Relaxed surfaces of VSe5 (Cmcm)

Miller indices refer to the conventional cell with roughly a = 3.6 Å, b = 15.1 Å, c = 12.1 Å. A slab's termination, or an adsorbate's site, needn't be the most stable one. Unless it was free, the lattice is the bulk crystal's, which may come from another functional.

A (010) slab (80 Se and 16 V atoms), relaxed in r2SCAN+rVV10:
96
Lattice="12.4978 0 0 4.0495 13.6243 0 0 0 26.1279" pbc="T T F"
Se 4.979 2.225 7.308
Se 2.791 2.877 7.309
Se 5.993 5.631 7.278
Se 3.802 6.283 7.278
Se 7.004 9.037 7.308
Se 4.816 9.689 7.309
Se 8.018 12.443 7.278
Se 5.827 13.095 7.278
Se 10.133 2.55 8.721
Se 11.147 5.958 8.689
Se 12.158 9.362 8.721
Se 13.172 12.77 8.689
V 3.373 0.829 8.82
V 4.397 4.272 8.82
V 5.398 7.641 8.82
V 6.422 11.085 8.82
Se 11.736 0.218 9.24
Se 7.519 1.472 9.24
Se 12.75 3.63 9.239
Se 8.532 4.883 9.24
Se 13.761 7.031 9.24
Se 9.544 8.284 9.24
Se 14.775 10.442 9.239
Se 10.556 11.695 9.24
Se 5.489 0.218 10.16
Se 1.267 1.472 10.16
Se 6.502 3.63 10.161
Se 2.281 4.884 10.16
Se 7.514 7.03 10.16
Se 3.292 8.284 10.16
Se 8.527 10.442 10.161
Se 4.306 11.696 10.16
V 9.622 0.83 10.578
V 10.646 4.272 10.577
V 11.647 7.642 10.578
V 12.671 11.084 10.577
Se 3.886 2.552 10.675
Se 4.897 5.956 10.706
Se 5.91 9.364 10.675
Se 6.922 12.768 10.706
Se 11.229 2.225 12.091
Se 9.04 2.878 12.091
Se 12.243 5.63 12.12
Se 10.05 6.283 12.119
Se 13.254 9.037 12.091
Se 11.064 9.69 12.091
Se 14.267 12.442 12.12
Se 12.075 13.095 12.119
Se 4.475 0.52 14.009
Se 2.282 1.173 14.008
Se 5.485 3.925 14.036
Se 3.296 4.577 14.037
Se 6.5 7.332 14.009
Se 4.307 7.985 14.008
Se 7.51 10.737 14.036
Se 5.32 11.389 14.037
Se 9.628 0.846 15.422
Se 11.653 7.659 15.422
Se 10.639 4.251 15.453
V 4.903 5.973 15.55
Se 12.664 11.063 15.453
V 6.927 12.785 15.55
V 3.879 2.531 15.551
V 5.904 9.343 15.551
Se 12.243 1.919 15.968
Se 8.023 3.173 15.967
Se 13.258 5.33 15.967
Se 9.036 6.585 15.968
Se 14.268 8.731 15.968
Se 10.047 9.985 15.967
Se 15.282 12.142 15.967
Se 11.06 13.397 15.968
Se 5.993 1.92 16.888
Se 1.775 3.173 16.889
Se 7.006 5.33 16.888
Se 2.789 6.584 16.888
Se 8.018 8.732 16.888
Se 3.8 9.985 16.889
Se 9.031 12.143 16.888
Se 4.814 13.396 16.888
V 10.128 2.53 17.308
V 11.152 5.973 17.308
V 12.153 9.342 17.308
V 13.177 12.785 17.308
Se 3.378 0.845 17.439
Se 4.392 4.252 17.407
Se 5.402 7.657 17.439
Se 6.417 11.064 17.407
Se 8.532 1.172 18.85
Se 11.734 3.926 18.819
Se 9.546 4.578 18.819
Se 10.556 7.984 18.85
Se 13.759 10.738 18.819
Se 11.571 11.39 18.819
Se 10.723 0.519 18.85
Se 12.748 7.331 18.85

A (021) slab (80 Se and 16 V atoms), relaxed in r2SCAN+rVV10 with the first 32 atoms held:
96
Lattice="14.2133 0 0 -1.7862 13.7374 0 0 0 25.7157" pbc="T T F"
V 0.016 5.186 10.926
V 3.531 5.188 10.927
V 7.123 5.186 10.926
V 10.638 5.188 10.927
Se -0.001 7.763 11.015
Se 3.547 7.764 11.015
Se 7.105 7.763 11.015
Se 10.653 7.764 11.015
Se -0.009 11.028 11.431
Se 3.546 11.015 11.405
Se 7.098 11.028 11.431
Se 10.653 11.015 11.405
Se 5.328 6.095 12.544
Se 12.435 6.095 12.544
Se 1.772 6.111 12.571
Se 8.879 6.111 12.571
Se 1.78 2.091 13.145
Se 5.329 2.09 13.145
Se 8.887 2.091 13.145
Se 12.436 2.09 13.145
Se -0.002 3.921 13.172
Se 3.547 3.92 13.172
Se 7.105 3.921 13.172
Se 10.654 3.92 13.172
Se 1.769 13.637 13.746
Se 8.875 13.637 13.746
Se 5.319 13.653 13.773
Se 12.426 13.653 13.773
Se -0.006 8.733 14.912
Se 3.549 8.72 14.886
Se 7.101 8.733 14.912
Se 10.656 8.72 14.886
Se 1.769 12.581 7.322
Se 5.327 12.581 7.321
Se 8.876 12.581 7.322
Se 12.433 12.581 7.321
Se 1.779 0.571 7.39
Se 5.334 0.575 7.398
Se 8.886 0.571 7.39
Se 12.441 0.575 7.398
Se -0.007 10.42 7.832
Se 7.1 10.42 7.832
Se 3.546 10.425 7.862
Se 10.653 10.425 7.862
Se 1.775 5.421 9.023
Se 8.882 5.421 9.023
Se 5.327 5.435 9.052
Se 12.434 5.435 9.052
Se 1.769 8.685 9.442
Se 5.326 8.684 9.443
Se 8.875 8.685 9.442
Se 12.433 8.684 9.443
V 1.752 11.266 9.543
V 5.341 11.266 9.542
V 8.859 11.266 9.543
V 12.448 11.266 9.542
Se 1.773 3.425 10.142
Se 8.88 3.425 10.142
Se 5.326 3.441 10.166
Se 12.432 3.441 10.166
Se 3.548 13 10.231
Se 10.654 13 10.231
Se -0.007 13.016 10.258
Se 7.099 13.016 10.258
V 1.797 0.85 15.393
V 8.904 0.85 15.393
V 5.31 0.855 15.398
V 12.417 0.855 15.398
Se -0.004 12.007 15.395
Se 3.542 12.013 15.384
Se 7.102 12.007 15.395
Se 10.649 12.013 15.384
Se 0.002 2.608 16.13
Se 7.109 2.608 16.13
Se -0.007 6.763 16.104
Se 7.099 6.763 16.104
Se 3.554 2.625 16.156
Se 10.66 2.625 16.156
Se 3.549 6.83 16.212
Se 10.656 6.83 16.212
V 1.723 8.595 16.792
V 5.372 8.599 16.791
V 8.83 8.595 16.792
V 12.479 8.599 16.791
Se 1.778 11.105 16.994
Se 5.318 11.11 16.988
Se 8.885 11.105 16.994
Se 12.424 11.11 16.988
Se 0.001 0.634 17.276
Se 3.553 0.648 17.305
Se 7.107 0.634 17.276
Se 10.659 0.648 17.305
Se 3.545 9.356 18.384
Se 10.652 9.356 18.384
Se -0.005 9.128 18.484
Se 7.101 9.128 18.484
